Relaxed surfaces of TaS2 (P-3m1)

Miller indices refer to the conventional cell with roughly a = 3.4 Å, c = 6.2 Å. A slab's termination, or an adsorbate's site, needn't be the most stable one. Unless it was free, the lattice is the bulk crystal's, which may come from another functional.

A (0001) slab (6 S and 3 Ta atoms), relaxed in r2SCAN:
9
Lattice="3.3809 0 0 -1.6905 2.928 0 0 0 30.3149" pbc="T T F"
S 1.69 0.976 7.447
Ta 0 0 8.962
S 0 1.952 10.473
S 1.69 0.976 13.644
Ta 0 0 15.157
S 0 1.952 16.671
S 1.69 0.976 19.842
Ta 0 0 21.353
S 0 1.952 22.867

A (0001) slab (4 S and 2 Ta atoms), relaxed in r2SCAN:
6
Lattice="3.3809 0 0 -1.6905 2.928 0 0 0 24.1223" pbc="T T F"
S 1.69 0.976 7.449
Ta 0 0 8.963
S 0 1.952 10.474
S 1.69 0.976 13.648
Ta 0 0 15.159
S 0 1.952 16.673

A (0001) slab with H added as an adsorbate (1 H, 16 S and 8 Ta atoms), relaxed in r2SCAN with the first 12 atoms held:
25
Lattice="6.7619 0 0 -3.3809 5.856 0 0 0 24.1223" pbc="T T F"
S 1.69 0.976 6.199
S 5.071 0.976 6.199
S 0 3.904 6.199
S 3.381 3.904 6.199
Ta 0 0 7.713
Ta 3.381 0 7.713
Ta -1.69 2.928 7.713
Ta 1.69 2.928 7.713
S 0 1.952 9.224
S 3.381 1.952 9.224
S -1.69 4.88 9.224
S 1.69 4.88 9.224
S 1.708 0.966 12.32
S 5.054 0.966 12.32
S 0 3.924 12.32
S 3.381 3.904 12.437
Ta 3.381 0 13.862
Ta 0 0.115 13.862
Ta -1.591 2.871 13.862
Ta 1.591 2.871 13.862
S 3.381 1.956 15.352
S -1.694 4.878 15.352
S 1.694 4.878 15.352
S 0 1.952 15.464
H 0 1.952 16.838

A (0001) slab with H added as an adsorbate (1 H, 16 S and 8 Ta atoms), relaxed in r2SCAN with the first 12 atoms held:
25
Lattice="6.7619 0 0 -3.3809 5.856 0 0 0 24.1223" pbc="T T F"
S 1.69 0.976 6.199
S 5.071 0.976 6.199
S 0 3.904 6.199
S 3.381 3.904 6.199
Ta 0 0 7.713
Ta 3.381 0 7.713
Ta -1.69 2.928 7.713
Ta 1.69 2.928 7.713
S 0 1.952 9.224
S 3.381 1.952 9.224
S -1.69 4.88 9.224
S 1.69 4.88 9.224
S 1.69 0.993 12.386
S 5.071 0.978 12.376
S 0.013 3.901 12.394
S 3.368 3.901 12.394
Ta 0.001 0.011 13.887
Ta 3.38 0.011 13.887
Ta -1.69 2.927 13.884
Ta 1.69 2.926 13.974
S -0.087 1.907 15.433
S 3.468 1.907 15.433
S -1.69 4.883 15.385
S 1.69 4.973 15.424
H 1.69 2.883 15.723
